Relaxed structures from a DFT study of cyclo[CH(O)CHCHCHCH] adsorbed on Rh(211)

They can include metastable forms and reference structures, such as a clean host or a free molecule. Learned potentials proposed many of the starting structures, and made any amorphous part.

A slab (C5H5ORh72), relaxed in rev-vdW-DF2 with the first 36 atoms held:
83
Lattice="10.4379 0 0 -2.0876 10.227 0 0 0 25" pbc="T T F"
Rh 9.394 0.852 6
Rh 7.307 2.557 6
Rh 5.219 4.261 6
Rh 3.131 5.966 6
Rh 1.044 7.67 6
Rh -1.044 9.375 6
Rh 3.479 0 6.778
Rh 1.392 1.704 6.778
Rh -0.696 3.409 6.778
Rh 7.654 5.114 6.778
Rh 5.567 6.818 6.778
Rh 3.479 8.523 6.778
Rh 5.915 0.852 7.556
Rh 3.827 2.557 7.556
Rh 1.74 4.261 7.556
Rh -0.348 5.966 7.556
Rh 8.002 7.67 7.556
Rh 5.915 9.375 7.556
Rh 0 0 8.334
Rh 8.35 1.704 8.334
Rh 6.263 3.409 8.334
Rh 4.175 5.114 8.334
Rh 2.088 6.818 8.334
Rh 0 8.523 8.334
Rh 2.436 0.852 9.112
Rh 0.348 2.557 9.112
Rh 8.698 4.261 9.112
Rh 6.611 5.966 9.112
Rh 4.523 7.67 9.112
Rh 2.436 9.375 9.112
Rh 6.959 0 9.89
Rh 4.871 1.704 9.89
Rh 2.783 3.409 9.89
Rh 0.696 5.114 9.89
Rh -1.392 6.818 9.89
Rh 6.959 8.523 9.89
Rh 9.379 0.841 10.654
Rh 7.298 2.548 10.656
Rh 5.213 4.252 10.655
Rh 3.123 5.951 10.654
Rh 1.042 7.659 10.654
Rh -1.048 9.367 10.653
Rh 1.368 1.683 11.396
Rh 9.714 3.396 11.412
Rh 7.638 5.093 11.431
Rh 5.567 6.777 11.435
Rh 3.474 8.494 11.394
Rh 1.382 10.21 11.389
Rh 5.923 0.847 12.175
Rh 3.827 2.552 12.176
Rh 1.731 4.266 12.176
Rh -0.367 5.979 12.201
Rh 8.005 7.657 12.189
Rh 5.935 9.351 12.193
Rh 8.353 1.701 13.03
Rh 6.25 3.384 12.996
Rh 4.157 5.112 13.032
Rh 2.085 6.825 13.034
Rh 0.006 8.527 13.023
Rh -2.084 10.224 13.026
Rh 2.431 0.84 13.691
Rh 0.346 2.541 13.689
Rh 4.499 7.672 13.69
Rh 2.425 9.363 13.69
Rh 8.693 4.248 13.773
Rh 6.55 5.928 13.88
Rh 4.832 1.638 14.413
Rh 2.756 3.357 14.411
Rh 0.723 5.051 14.41
Rh 4.834 10.191 14.408
Rh -1.314 6.788 14.508
Rh 6.909 8.577 14.455
H 5.912 3.858 15.695
C 6.662 4.655 15.718
C 8.103 4.377 15.828
C 6.384 6.009 16.043
O 8.049 7.879 15.996
H 8.448 3.4 16.191
C 8.734 5.628 16.272
H 5.395 6.353 16.354
C 7.641 6.642 16.627
H -0.807 5.591 16.901
H 7.523 6.836 17.713

A slab (C5H5ORh72), relaxed in rev-vdW-DF2 with the first 36 atoms held:
83
Lattice="10.4379 0 0 -2.0876 10.227 0 0 0 25" pbc="T T F"
Rh 9.394 0.852 6
Rh 7.307 2.557 6
Rh 5.219 4.261 6
Rh 3.131 5.966 6
Rh 1.044 7.67 6
Rh -1.044 9.375 6
Rh 3.479 0 6.778
Rh 1.392 1.704 6.778
Rh -0.696 3.409 6.778
Rh 7.654 5.114 6.778
Rh 5.567 6.818 6.778
Rh 3.479 8.523 6.778
Rh 5.915 0.852 7.556
Rh 3.827 2.557 7.556
Rh 1.74 4.261 7.556
Rh -0.348 5.966 7.556
Rh 8.002 7.67 7.556
Rh 5.915 9.375 7.556
Rh 0 0 8.334
Rh 8.35 1.704 8.334
Rh 6.263 3.409 8.334
Rh 4.175 5.114 8.334
Rh 2.088 6.818 8.334
Rh 0 8.523 8.334
Rh 2.436 0.852 9.112
Rh 0.348 2.557 9.112
Rh 8.698 4.261 9.112
Rh 6.611 5.966 9.112
Rh 4.523 7.67 9.112
Rh 2.436 9.375 9.112
Rh 6.959 0 9.89
Rh 4.871 1.704 9.89
Rh 2.783 3.409 9.89
Rh 0.696 5.114 9.89
Rh -1.392 6.818 9.89
Rh 6.959 8.523 9.89
Rh 9.383 0.841 10.655
Rh 7.296 2.546 10.653
Rh 5.21 4.25 10.655
Rh 3.123 5.954 10.653
Rh 1.035 7.657 10.655
Rh -1.053 9.364 10.66
Rh 1.378 1.693 11.387
Rh 9.713 3.398 11.399
Rh 7.624 5.105 11.434
Rh 5.565 6.787 11.434
Rh 3.474 8.492 11.399
Rh 1.384 10.211 11.387
Rh 5.923 0.844 12.178
Rh 3.827 2.557 12.174
Rh 1.73 4.268 12.178
Rh -0.365 5.982 12.202
Rh 8.002 7.67 12.198
Rh 5.934 9.361 12.202
Rh 0.021 0.014 13.023
Rh 8.358 1.69 13.033
Rh 6.26 3.39 13.019
Rh 4.157 5.107 13.019
Rh 2.072 6.823 13.033
Rh 0.01 8.546 13.023
Rh 2.433 0.849 13.689
Rh 0.346 2.548 13.694
Rh 8.706 4.225 13.696
Rh 4.486 7.671 13.696
Rh 2.427 9.371 13.694
Rh 6.568 5.914 13.778
Rh 4.833 1.668 14.416
Rh 2.755 3.364 14.416
Rh 0.681 5.056 14.409
Rh 4.817 10.201 14.409
Rh 9.029 6.793 14.458
Rh 6.938 8.501 14.458
O 6.26 5.536 15.701
C -1.468 7.69 16.448
C 7.83 8.621 16.448
C 8.476 6.356 16.475
C 6.621 7.872 16.475
C 6.945 6.375 16.596
H -0.452 8.003 16.691
H 7.934 9.68 16.691
H 9.037 5.502 16.861
H 5.673 8.251 16.861
H 6.661 6.026 17.615

A slab (C5H5ORh72), relaxed in rev-vdW-DF2 with the first 36 atoms held:
83
Lattice="10.4379 0 0 -2.0876 10.227 0 0 0 25" pbc="T T F"
Rh 9.394 0.852 6
Rh 7.307 2.557 6
Rh 5.219 4.261 6
Rh 3.131 5.966 6
Rh 1.044 7.67 6
Rh -1.044 9.375 6
Rh 3.479 0 6.778
Rh 1.392 1.704 6.778
Rh -0.696 3.409 6.778
Rh 7.654 5.114 6.778
Rh 5.567 6.818 6.778
Rh 3.479 8.523 6.778
Rh 5.915 0.852 7.556
Rh 3.827 2.557 7.556
Rh 1.74 4.261 7.556
Rh -0.348 5.966 7.556
Rh 8.002 7.67 7.556
Rh 5.915 9.375 7.556
Rh 0 0 8.334
Rh 8.35 1.704 8.334
Rh 6.263 3.409 8.334
Rh 4.175 5.114 8.334
Rh 2.088 6.818 8.334
Rh 0 8.523 8.334
Rh 2.436 0.852 9.112
Rh 0.348 2.557 9.112
Rh 8.698 4.261 9.112
Rh 6.611 5.966 9.112
Rh 4.523 7.67 9.112
Rh 2.436 9.375 9.112
Rh 6.959 0 9.89
Rh 4.871 1.704 9.89
Rh 2.783 3.409 9.89
Rh 0.696 5.114 9.89
Rh -1.392 6.818 9.89
Rh 6.959 8.523 9.89
Rh 5.208 4.247 10.644
Rh 3.128 5.962 10.646
Rh 1.032 7.656 10.644
Rh 9.382 0.838 10.659
Rh 7.307 2.529 10.692
Rh -1.071 9.369 10.693
Rh 1.38 1.688 11.386
Rh 9.728 3.395 11.386
Rh 7.633 5.096 11.395
Rh 5.544 6.792 11.402
Rh 3.459 8.495 11.402
Rh 1.38 10.203 11.395
Rh 5.922 0.83 12.194
Rh 3.835 2.55 12.171
Rh 1.721 4.239 12.187
Rh -0.356 5.972 12.171
Rh 7.979 7.673 12.194
Rh 5.898 9.354 12.192
Rh 6.259 3.41 13.03
Rh 4.172 5.099 13.021
Rh 2.074 6.812 13.021
Rh 0.002 8.519 13.031
Rh 8.318 1.724 13.076
Rh -2.062 10.2 13.075
Rh 2.465 0.845 13.695
Rh 0.41 2.632 13.736
Rh 8.685 4.288 13.695
Rh 6.595 5.932 13.696
Rh 4.482 7.62 13.694
Rh 2.406 9.353 13.696
Rh 4.833 1.671 14.409
Rh 2.792 3.385 14.415
Rh 0.671 5.117 14.415
Rh 9.021 6.774 14.409
Rh 6.92 8.441 14.475
Rh 4.799 10.173 14.474
O 9.678 1.201 14.696
C 9.289 0.725 16.022
C 7.776 0.768 16.209
C 7.547 9.479 16.208
H 7.293 1.7 16.509
H 8.558 9.194 16.509
C 6.364 8.763 16.564
C 5.225 9.692 16.564
H 9.822 1.38 16.736
H 6.338 7.799 17.073
H 4.285 9.472 17.071

A slab (C5H5ORh72), relaxed in rev-vdW-DF2 with the first 36 atoms held:
83
Lattice="10.4379 0 0 -2.0876 10.227 0 0 0 25" pbc="T T F"
Rh 9.394 0.852 6
Rh 7.307 2.557 6
Rh 5.219 4.261 6
Rh 3.131 5.966 6
Rh 1.044 7.67 6
Rh -1.044 9.375 6
Rh 3.479 0 6.778
Rh 1.392 1.704 6.778
Rh -0.696 3.409 6.778
Rh 7.654 5.114 6.778
Rh 5.567 6.818 6.778
Rh 3.479 8.523 6.778
Rh 5.915 0.852 7.556
Rh 3.827 2.557 7.556
Rh 1.74 4.261 7.556
Rh -0.348 5.966 7.556
Rh 8.002 7.67 7.556
Rh 5.915 9.375 7.556
Rh 0 0 8.334
Rh 8.35 1.704 8.334
Rh 6.263 3.409 8.334
Rh 4.175 5.114 8.334
Rh 2.088 6.818 8.334
Rh 0 8.523 8.334
Rh 2.436 0.852 9.112
Rh 0.348 2.557 9.112
Rh 8.698 4.261 9.112
Rh 6.611 5.966 9.112
Rh 4.523 7.67 9.112
Rh 2.436 9.375 9.112
Rh 6.959 0 9.89
Rh 4.871 1.704 9.89
Rh 2.783 3.409 9.89
Rh 0.696 5.114 9.89
Rh -1.392 6.818 9.89
Rh 6.959 8.523 9.89
Rh 9.386 0.84 10.648
Rh 7.303 2.553 10.645
Rh 5.22 4.255 10.64
Rh 3.11 5.956 10.675
Rh 1.028 7.652 10.68
Rh -1.047 9.362 10.658
Rh 1.382 1.668 11.423
Rh 9.726 3.38 11.397
Rh 7.637 5.093 11.392
Rh 5.544 6.797 11.393
Rh 3.438 8.509 11.433
Rh 1.374 10.197 11.421
Rh 5.921 0.864 12.164
Rh 3.819 2.538 12.166
Rh 1.741 4.247 12.17
Rh -0.362 5.955 12.169
Rh 7.999 7.664 12.169
Rh 5.913 9.374 12.157
Rh 8.357 1.71 13.022
Rh 6.252 3.4 13.034
Rh 4.177 5.095 13.016
Rh 8.333 10.208 13.003
Rh 2.126 6.84 13.084
Rh -0.001 8.505 13.122
Rh 0.343 2.557 13.701
Rh 8.679 4.25 13.695
Rh 6.587 5.934 13.689
Rh 4.565 7.657 13.691
Rh 2.392 0.818 13.78
Rh 2.517 9.402 13.807
Rh 4.878 1.744 14.42
Rh 2.753 3.367 14.405
Rh 0.602 5.012 14.436
Rh 8.942 6.735 14.447
Rh 6.914 8.477 14.401
Rh 4.929 10.222 14.403
O 1.733 6.579 15.145
C -0.025 8.416 15.265
C 0.136 9.884 15.565
C 1.236 7.719 15.828
H -0.99 8.062 15.779
C 2.258 8.839 15.844
C 1.545 10.078 15.894
H 1.442 0.197 16.112
H 3.994 0.74 16.429
H 3.2 8.694 16.38
H 1.028 7.381 16.869

A slab (C5H5ORh72), relaxed in rev-vdW-DF2 with the first 36 atoms held:
83
Lattice="10.4379 0 0 -2.0876 10.227 0 0 0 25" pbc="T T F"
Rh 9.394 0.852 6
Rh 7.307 2.557 6
Rh 5.219 4.261 6
Rh 3.131 5.966 6
Rh 1.044 7.67 6
Rh -1.044 9.375 6
Rh 3.479 0 6.778
Rh 1.392 1.704 6.778
Rh -0.696 3.409 6.778
Rh 7.654 5.114 6.778
Rh 5.567 6.818 6.778
Rh 3.479 8.523 6.778
Rh 5.915 0.852 7.556
Rh 3.827 2.557 7.556
Rh 1.74 4.261 7.556
Rh -0.348 5.966 7.556
Rh 8.002 7.67 7.556
Rh 5.915 9.375 7.556
Rh 0 0 8.334
Rh 8.35 1.704 8.334
Rh 6.263 3.409 8.334
Rh 4.175 5.114 8.334
Rh 2.088 6.818 8.334
Rh 0 8.523 8.334
Rh 2.436 0.852 9.112
Rh 0.348 2.557 9.112
Rh 8.698 4.261 9.112
Rh 6.611 5.966 9.112
Rh 4.523 7.67 9.112
Rh 2.436 9.375 9.112
Rh 6.959 0 9.89
Rh 4.871 1.704 9.89
Rh 2.783 3.409 9.89
Rh 0.696 5.114 9.89
Rh -1.392 6.818 9.89
Rh 6.959 8.523 9.89
Rh 7.298 2.545 10.645
Rh 1.033 7.661 10.644
Rh 9.39 0.842 10.66
Rh 5.199 4.255 10.679
Rh 3.127 5.947 10.673
Rh -1.054 9.369 10.66
Rh 1.374 1.684 11.398
Rh 9.723 3.388 11.398
Rh 7.629 5.092 11.403
Rh 5.551 6.801 11.425
Rh 3.462 8.494 11.402
Rh 1.375 10.204 11.398
Rh 5.923 0.84 12.168
Rh 3.825 2.549 12.177
Rh 1.735 4.259 12.179
Rh -0.361 5.97 12.17
Rh 7.992 7.68 12.185
Rh 5.93 9.369 12.186
Rh 8.356 1.698 13.027
Rh 6.277 3.389 13.015
Rh 2.064 6.831 13.011
Rh -0.01 8.524 13.026
Rh 4.199 5.146 13.057
Rh 8.336 10.209 13.052
Rh 2.427 0.859 13.704
Rh 0.358 2.55 13.706
Rh 8.705 4.232 13.688
Rh 6.654 5.93 13.746
Rh 4.482 7.718 13.747
Rh 2.405 9.376 13.687
Rh 6.909 0.02 14.409
Rh 4.848 1.652 14.405
Rh 0.647 5.079 14.407
Rh -1.366 6.772 14.409
Rh 2.721 3.314 14.483
Rh 6.889 8.434 14.544
O 3.918 4.946 15.076
C 6.194 5.708 15.796
C 4.375 7.269 15.811
C 4.663 5.763 15.958
H 6.702 4.809 16.162
H 3.411 7.627 16.191
C 6.687 7.016 16.264
C 5.596 7.954 16.277
H 7.583 7.121 16.881
H 5.569 8.842 16.913
H 4.393 5.433 16.988
